Relaxed structures: amorphous Sn43In26Al20Zn11 oxide

A learned potential made each cell by melting and quenching, and DFT then relaxed it at 0 K.

A cell of the glass, with its volume free (Al8In10O63Sn16Zn4), relaxed in r2SCAN+rVV10:
101
Lattice="10.8327 0 0 0 10.8327 0 0 0 10.8327" pbc="T T T"
Sn 4.177 10.24 0.054
O 8.351 6.432 0.228
O 9.677 8.981 0.267
O 2.396 9.322 0.25
O 6.466 3.988 0.398
In 4.559 5.259 0.571
Sn 6.716 7.634 0.595
O 2.589 6.308 1.144
O 5.436 9.216 1.133
O 0.495 0.305 1.157
O 8.147 0.373 1.186
O 3.417 3.375 1.199
O 0.19 4.445 1.228
O 3.247 0.288 1.638
O 5.768 1.253 1.566
O 5.726 6.377 1.786
O 0.754 8.497 1.844
O 9.017 2.791 1.858
Sn 6.984 2.851 1.904
Al 9.622 8.431 2.026
Al 1.781 10.06 1.969
O 7.786 8.408 2.147
Sn 9.738 0.89 2.275
In 1.79 3.982 2.518
Sn 4.111 1.828 2.645
Sn 9.533 4.816 2.587
In 6.622 10.205 2.618
O 10.095 6.741 2.722
Zn 4.851 7.458 3.03
Sn 1.489 7.165 3.116
O 5.485 3.328 3.207
O 7.678 4.481 3.211
O 3.169 8.319 3.174
O 9.695 9.868 3.176
O 2.423 2.343 3.615
O 2.48 5.53 3.709
O 1.783 10.448 3.731
O 7.642 0.724 3.866
O 0.067 4.217 3.905
O 4.779 0.539 4.061
O 10.281 1.403 4.127
O 5.774 8.882 4.175
O 5.287 6.056 4.403
Al 6.34 4.603 4.47
In 3.678 9.653 4.747
O 0.912 7.714 4.909
Sn 1.306 1.087 4.997
Sn 9.118 10.628 5.055
In 6.215 1.377 5.368
In 6.871 7.596 5.419
In 3.567 5.94 5.461
O 8.811 8.59 5.464
O 5.804 3.373 5.707
O 7.344 5.581 5.691
Al 10.271 7.625 5.84
Sn 0.291 4.288 5.91
O 9.912 5.932 6.107
O 1.281 2.632 6.205
O 2.625 10.819 6.197
O 3.673 8.014 6.269
O 10.73 10.818 6.251
O 7.971 0.675 6.509
O 1.834 5.482 6.584
O 9.437 3.568 6.783
Zn 1.912 7.685 6.924
O 5.253 0.545 7.004
Al 8.465 5.099 6.959
O 4.536 5.724 7.349
O 0.22 8.273 7.32
O 6.331 8.418 7.253
In 5.23 3.716 7.69
Al 0.062 9.972 7.786
Zn 6.702 10.284 7.773
Sn 3.479 0.497 7.913
O 3.411 2.565 7.937
O 7.26 3.86 8.076
In 8.678 2.139 8.189
Sn 4.763 7.668 8.241
Zn 2.72 5.362 8.339
O 8.406 6.24 8.343
O 9.346 9.474 8.528
O 1.398 10.7 8.781
O 2.778 7.302 8.866
O 4.367 9.618 8.926
O 7.247 0.785 9.127
Sn 9.226 7.657 9.507
O 9.902 0.92 9.55
O 4.362 4.322 9.574
O 1.694 4.521 9.65
O 9.505 3.644 9.677
O 3.813 1.079 9.901
In 7.8 4.802 9.888
O 0.128 6.752 9.867
O 7.342 8.767 9.885
Sn 3.002 2.935 9.977
O 5.403 6.855 9.994
Al 0.654 0.666 10.219
Sn 8.472 10.453 10.192
Al 0.23 3.881 10.37
O 1.167 2.301 10.467
Sn 1.738 7.493 10.639

A cell of the glass, with its volume free (Al7In9O60Sn16Zn4), relaxed in r2SCAN+rVV10:
96
Lattice="10.5746 0 0 0 10.5746 0 0 0 10.5746" pbc="T T T"
O 5.415 0.872 0.026
Zn 5.847 5.216 0.068
Sn 2.555 7.346 0.325
O 8.352 7.038 0.72
Al 0.127 2.89 0.832
O 6.963 3.775 0.837
O 9.625 4.461 0.854
Sn 3.844 10.446 0.866
O 0.751 6.543 0.973
O 9.931 9.329 1.068
Sn 2.935 3.71 1.204
Sn 6.895 0.624 1.33
O 3.294 5.802 1.4
O 7.143 9.138 1.4
O 0.473 1.206 1.48
O 5.913 6.406 1.573
O 2.457 8.987 1.687
O 3.462 1.744 1.814
Al 7.313 7.413 2.166
O 1.058 3.746 2.275
O 8.476 0.921 2.446
O 5.161 10.418 2.426
In 10.262 5.515 2.583
Al 4.704 5.718 2.671
Zn 7.22 3.943 2.759
Sn 10.189 10.442 2.798
O 6.312 2.12 2.897
O 4.08 3.96 2.895
Al 4.565 2.189 3.166
O 8.687 6.707 3.364
O 6.348 7.94 3.644
Sn 2.356 8.42 3.605
O 9.043 3.903 3.783
O 3.725 6.809 3.778
Al 5.513 9.452 3.85
Zn 0.373 2.815 3.904
O 6.043 5.194 3.861
O 0.944 6.907 3.918
O 1.242 9.981 3.974
O 9.26 9.32 4.24
In 7.816 1.244 4.433
O 10.051 1.263 4.492
O 3.886 9.319 4.513
O 4.128 1.689 4.804
In 2.558 5.557 4.865
O 1.666 3.702 5.046
Sn 9.719 7.495 5.018
O 6.475 10.344 4.978
Sn 6.349 6.624 5.196
Sn 8.562 4.055 5.812
Zn 10.389 10.351 5.794
O 7.359 2.533 5.891
O 9.926 5.576 5.932
Sn 3.199 2.864 6.074
O 8.014 7.682 6.122
O 4.09 4.69 6.279
In 3.709 10.348 6.272
O 0.28 8.525 6.398
O 7.111 5.261 6.472
O 5.451 7.816 6.485
O 1.768 6.096 6.615
O 2.251 1.194 6.781
In 7.074 9.496 6.818
O 8.742 0.224 6.981
O 9.904 3.318 7.207
Al 0.539 4.8 7.191
O 2.999 8.782 7.422
O 5.324 10.478 7.6
O 1.982 3.774 7.769
Sn 1.396 7.634 7.841
O 4.108 2.603 8.019
In 7.563 6.59 8.053
Sn 9.085 1.641 8.357
Sn 3.883 4.806 8.365
In 4.702 8.084 8.512
O 0.439 5.876 8.612
O 0.358 0.828 8.657
In 5.779 1.579 8.701
Sn 2.067 1.953 8.725
O 7.415 2.751 8.775
O 5.568 5.928 8.802
O 6.819 8.465 8.793
O 3.018 6.549 9.014
O 9.335 7.837 8.972
O 8.424 5.163 9.233
O 1.314 8.439 9.684
O 2.655 0.454 9.932
O 8.015 0.293 9.963
O 9.513 2.498 10.134
Al 8.224 3.717 10.22
O 4.232 4.006 10.225
Sn 9.87 6.235 10.19
Sn 8.253 8.883 10.309
O 1.595 3.11 10.371
In 0.689 10.303 10.426
O 4.178 8.621 10.484

A cell of the glass, with its volume free (Al8In10O63Sn16Zn4), relaxed in r2SCAN+rVV10:
101
Lattice="10.7634 0 0 0 10.7634 0 0 0 10.7634" pbc="T T T"
In 7.134 3.317 0.056
O 3.832 9.725 0.206
O 3.721 6.62 0.28
O 6.584 7.877 0.254
O 5.879 4.989 0.413
O 1.195 9.255 0.404
Al 4.894 0.485 0.71
O 0.563 2.05 0.701
O 8.731 5.91 0.667
Al 2.167 2.796 0.867
O 3.07 1.213 1.12
O 5.642 2.103 1.105
Al 9.623 2.083 1.135
O 8.365 9.733 1.075
In 2.815 8.203 1.252
In 10.389 9.821 1.594
O 8.651 3.39 1.709
Zn 4.361 5.049 1.697
Sn 7.979 7.418 1.692
O 2.594 4.078 1.951
O 5.739 10.369 2.011
O 9.925 7.905 2.207
O 9.516 0.841 2.433
O 1.896 6.834 2.711
Al 5.593 2.379 2.846
Sn 7.599 10.571 2.841
O 5.248 4.056 3.138
Al 8.772 4.4 3.113
O 7.783 5.902 3.05
Zn 5.458 8.714 3.09
O 3.442 8.999 3.112
In 2.688 0.356 3.199
O 10.487 4.979 3.185
O 7.44 8.6 3.236
O 4.969 6.716 3.251
O 0.792 10.131 3.335
O 7.017 1.568 3.524
Sn 0.072 6.908 3.571
O 1.402 2.003 3.718
O 4.367 1.47 3.752
In 1.611 4.046 3.88
Sn 10.566 0.908 4.302
Sn 6.255 5.308 4.328
Sn 3.265 7.197 4.25
O 7.605 3.79 4.35
O 8.618 0.143 4.812
O 9.675 2.629 4.763
O 3.073 5.245 4.835
O 5.687 9.55 4.928
Al 7.83 2.105 5.113
O 9.759 7.142 5.241
O 1.508 7.716 5.184
O 2.943 0.003 5.385
Sn 4.86 0.538 5.465
O 6.816 6.805 5.55
O 0.479 4.673 5.725
O 6.342 1.634 6.112
O 4.137 7.3 6.124
O 0.155 0.215 6.171
O 5.695 4.556 6.246
Al 9.916 3.596 6.302
O 8.577 4.896 6.37
Al 8.404 6.713 6.405
In 1.737 9.613 6.499
Sn 0.541 6.518 6.595
Sn 5.854 8.334 6.555
In 9.141 9.891 6.629
O 3.293 3.174 6.818
Sn 3.836 5.14 6.757
O 8.509 2.503 6.939
O 7.837 8.375 7.043
O 0.101 8.57 7.293
O 5.038 10.324 7.284
O 2.073 5.821 7.611
O 0.222 2.777 7.716
Sn 7.25 4.135 7.678
O 9.705 6.454 7.731
Zn 6.415 1.122 8.094
Sn 2.137 2.55 8.213
O 8.122 0.049 8.256
O 2.381 8.922 8.437
O 7.194 6.033 8.604
O 5.363 8.179 8.62
O 4.334 5.418 8.704
In 9.497 1.662 8.765
O 2.845 0.843 8.923
O 6.275 2.895 8.866
Sn 4.113 9.813 8.999
O 8.768 4.054 9.276
Sn 0.369 8.706 9.311
O 0.064 10.755 9.358
Sn 9.209 6.076 9.584
In 2.409 5.669 9.686
O 5.742 0.122 9.845
O 9.204 8.233 9.762
Sn 5.62 6.481 9.862
O 0.601 6.702 9.881
In 7.523 9.565 9.909
O 2.29 3.555 9.968
Zn 1.667 0.41 10.499
O 8.558 1.6 10.594

A cell of the glass, with its volume free (Al7In9O60Sn16Zn4), relaxed in r2SCAN+rVV10:
96
Lattice="10.6616 0 0 0 10.6616 0 0 0 10.6616" pbc="T T T"
O 8.719 1.61 0.038
O 5.106 4.687 0.144
In 10.617 0.702 0.254
O 5.922 1.683 0.266
O 6.671 9.914 0.27
O 9.877 9.332 0.396
Sn 4.231 2.778 0.597
O 2.498 3.942 0.758
In 0.836 8.079 0.793
In 8.083 8.597 1.115
O 6.619 7.112 1.177
Al 5.349 0.082 1.388
O 3.745 0.938 1.455
In 7.44 2.337 1.594
O 10.223 3.732 1.64
Al 9.332 5.334 1.723
O 4.876 9.085 1.733
Al 2.535 5.36 1.813
O 1.083 6.345 1.827
O 7.675 4.389 1.93
Sn 5.909 5.466 1.922
O 0.871 1.142 2.039
O 9.211 7.117 2.054
O 2.118 9.051 2.111
O 3.993 6.304 2.186
O 5.012 3.624 2.51
O 6.201 0.878 2.733
Sn 0.916 2.941 2.896
Sn 2.407 0.22 3.061
Sn 3.8 8.185 3.113
O 7.981 9.193 3.168
O 8.549 1.849 3.319
O 1.96 4.612 3.341
O 2.74 2.182 3.66
O 9.517 5.333 3.69
O 6.942 6.061 3.899
Sn 8.577 7.392 3.948
Sn 7.554 0.262 4.04
Sn 0.739 6.027 4.134
O 3.672 9.876 4.21
Sn 4.432 3.122 4.392
In 8.421 3.668 4.397
O 2.361 7.206 4.389
O 1.007 10.505 4.533
O 10.639 3.016 4.619
O 10.408 7.696 4.631
O 4.757 7.416 4.768
O 6.38 3.31 5.128
O 3.835 4.791 5.401
Zn 1.386 8.715 5.416
O 6.328 10.382 5.523
O 8.886 10.57 5.552
Sn 6.205 6.472 5.774
Al 3.445 6.588 5.766
O 7.67 7.887 5.771
Al 10.612 0.169 5.876
O 4.133 1.964 6.048
O 0.807 5.33 6.055
O 8.778 3.111 6.382
Sn 0.131 3.439 6.62
O 7.515 5.4 6.768
Sn 5.021 0.388 6.893
O 2.282 7.42 6.924
O 0.391 9.49 6.934
Sn 7.75 9.514 6.893
O 0.216 1.465 6.987
Zn 3.659 3.675 7.088
O 4.703 6.621 7.101
Sn 6.989 3.483 7.289
O 1.932 3.182 7.622
O 6.504 1.578 7.749
O 3.348 10.352 7.713
O 5.213 4.143 8.039
Sn 0.924 6.317 8
O 9.772 7.396 8.079
O 6.112 9.726 8.055
In 1.894 1.11 8.257
O 10.43 4.646 8.3
Zn 2.99 8.568 8.467
O 8.825 9.963 8.509
Al 10.499 9.088 8.587
In 8.335 6.016 8.803
O 2.541 5.293 8.967
Sn 4.79 5.858 9.05
O 7.827 3.886 9.074
O 6.532 6.91 9.154
In 7.26 0.584 9.44
O 1.172 7.902 9.364
O 0.896 10.391 9.4
O 3.374 2.371 9.494
Al 2.081 3.632 9.523
O 3.947 7.552 9.776
O 0.705 2.499 9.876
In 9.626 3.587 10.066
O 9.395 5.602 10.624
Zn 5.504 8.21 10.618

A cell of the glass, with its volume free (Al8In10O63Sn16Zn4), relaxed in r2SCAN+rVV10:
101
Lattice="10.7662 0 0 0 10.7662 0 0 0 10.7662" pbc="T T T"
O 1.109 1.305 0.01
Sn 4.151 9.59 0.033
Sn 0.945 3.357 0.107
Sn 7.43 0.074 0.15
O 9.109 1.112 0.222
O 1.303 5.362 0.184
O 5.789 1.761 0.286
Sn 4.895 3.69 0.296
Zn 5.741 6.916 0.438
O 2.955 2.967 0.769
In 8.499 5.095 0.834
O 0.063 9.062 0.937
Al 9.379 7.977 0.964
O 2.5 10.144 0.951
O 2.388 7.339 1.298
O 5.293 8.589 1.32
O 6.875 6.044 1.715
Sn 2.298 1.332 1.845
O 9.827 6.396 1.936
O 7.075 0.365 2.085
O 0.482 2.821 2.075
Zn 1.084 5.973 2.082
O 5.532 3.432 2.192
O 4.243 0.684 2.307
Al 5.808 1.613 2.252
Sn 1.628 8.921 2.316
O 8.233 3.748 2.496
O 8.547 8.53 2.48
O 1.246 0.112 3.103
Sn 6.475 4.92 3.334
In 5 8.12 3.281
Sn 9.695 2.796 3.43
O 0.662 7.658 3.53
O 1.544 4.9 3.56
O 9.515 0.816 3.658
O 4.874 6.148 3.67
O 3.117 8.827 3.652
O 2.927 2.228 3.753
Sn 9.423 7.228 3.837
In 8.013 10.149 3.781
Al 4.105 0.988 4.093
O 5.786 1.511 4.116
O 7.85 6.008 4.425
Al 1.963 3.482 4.452
O 6.246 9.275 4.459
Al 0.245 0.461 4.642
O 0.517 2.413 4.845
Zn 1.452 6.276 4.961
O 5.816 4.203 5.096
O 9.195 8.803 5.105
O 8.705 3.264 5.186
O 10.289 6.048 5.274
O 3.862 10.525 5.314
Zn 4.266 5.474 5.387
Al 2.706 9.084 5.395
O 1.05 9.736 5.379
In 6.651 2.478 5.813
O 2.949 7.261 5.771
O 2.619 4.373 5.851
O 7.451 0.476 6.032
Sn 8.69 5.109 6.127
Sn 5.691 10.139 6.195
O 10.093 0.419 6.269
Sn 10.377 9.164 6.753
O 5.168 1.195 7.059
O 2.19 1.987 7.057
In 0.215 2.666 7.065
O 5.345 8.536 7.244
O 2.642 9.2 7.253
Al 8.606 0.538 7.426
O 7.335 3.745 7.432
O 4.514 5.659 7.445
O 7.8 6.427 7.351
O 9.994 4.475 7.536
Sn 3.628 7.525 7.757
O 8.559 9.559 7.783
In 3.041 3.987 7.857
O 10.259 7.535 7.915
In 2.2 0.247 8.055
O 9.671 1.699 8.301
In 6.303 5.345 8.426
O 2.243 6.242 8.716
O 0.44 10.077 8.668
Sn 8.305 7.824 8.774
O 7.35 1.127 8.857
O 1.275 3.658 8.898
Sn 5.322 1.273 9.036
O 4.621 3.212 9.049
In 0.159 5.74 8.978
In 8.384 3.009 9.206
O 3.601 0.385 9.537
O 6.57 7.149 9.511
O 3.653 7.969 9.77
O 5.88 10.116 9.903
O 6.908 4.243 10.229
O 9.303 6.766 10.263
O 9.803 3.986 10.402
Sn 10.537 10.617 10.443
Al 2.757 6.486 10.535
O 8.598 9.202 10.499
O 4.301 5.561 10.76

A cell of the glass, with its volume free (Al7In11O63Sn16Zn4), relaxed in r2SCAN+rVV10:
101
Lattice="10.7448 0 0 0 10.7448 0 0 0 10.7448" pbc="T T T"
O 3.207 7.515 0.033
O 9.648 0.625 0.066
Sn 3.575 2.828 0.143
Sn 7.121 4.229 0.05
O 8.862 8.747 0.076
O 0.803 5.833 0.166
O 6.243 8.009 0.252
O 0.454 8.419 0.707
O 5.427 3.315 0.838
Al 10.129 9.848 0.884
In 9.758 6.925 1.097
Sn 8.057 1.18 1.332
O 8.313 3.139 1.309
O 3.302 4.497 1.263
Al 2.407 10.735 1.295
O 0.211 3.616 1.564
O 6.532 5.4 1.562
O 3.134 1.557 1.717
O 0.765 0 1.85
Al 3.281 7.809 1.795
Al 4.906 4.766 2.03
Sn 6.427 7.353 2.111
O 3.556 9.566 2.054
In 1.606 5.142 2.194
O 4.56 6.67 2.229
O 8.93 10.418 2.309
O 6.504 1.351 2.62
O 8.316 7.232 2.562
O 2.01 7.169 2.804
O 10.476 5.903 2.972
Sn 9.581 3.99 3.065
In 5.133 10.607 3.058
O 6.39 9.008 3.256
Sn 10.533 0.201 3.549
O 10.361 8.894 3.478
O 9.589 2.014 3.648
Zn 2.754 2.277 3.578
O 4.873 4.168 3.735
O 2.268 4.119 3.949
O 7.811 4.246 3.896
In 6.387 2.781 4.245
In 8.357 8.507 4.22
Sn 0.725 7.498 4.315
O 4.19 1.136 4.438
O 1.387 1.139 4.529
Al 3.579 4.97 4.809
O 4.089 6.654 4.884
O 10.25 4.297 5.126
O 7.089 7.002 5.18
O 6.653 1.074 5.442
O 1.913 8.997 5.356
Zn 7.785 5.266 5.551
O 10.145 10.706 5.563
In 10.325 2.352 5.659
O 9.865 7.484 5.657
O 1.621 6.419 5.778
O 4.799 9.239 6.088
O 7.776 9.475 6.064
Sn 4.825 0.74 6.317
Sn 3.245 7.69 6.307
Sn 1.365 10.726 6.286
O 6.519 3.916 6.366
O 3.433 4.583 6.553
Sn 6.312 8.049 6.638
Al 7.703 0.408 6.805
In 10.678 5.686 6.791
O 8.836 1.782 7.01
O 1.058 1.944 7.149
O 3.124 0.119 7.266
O 8.706 5.181 7.324
In 9.606 8.822 7.325
O 4.296 2.416 7.354
O 4.925 6.717 7.491
Sn 5.185 4.437 7.718
O 6.198 0.533 7.839
Zn 8.165 3.398 7.838
Sn 2.431 3.295 7.897
O 0.444 10.117 7.992
O 2.716 8.255 8.213
O 0.958 4.628 8.286
O 7.555 7.884 8.262
O 10.409 7.214 8.448
O 8.488 10.36 8.379
In 10.126 1.025 8.827
Zn 8.511 6.312 8.884
O 5.281 9.136 8.978
Sn 3.517 10.054 9.055
O 6.781 2.925 9.205
O 3.813 4.182 9.205
O 9.587 2.975 9.289
O 6.261 5.444 9.316
Al 5.99 1.373 9.368
In 4.883 7.056 9.654
In 1.32 7.611 9.737
O 4.306 1.161 9.826
Sn 7.286 9.311 9.777
O 1.761 2.698 9.905
Sn 0.156 4.063 10.232
O 2.15 10.245 10.38
O 8.882 5.373 10.542
O 6.831 0.398 10.621
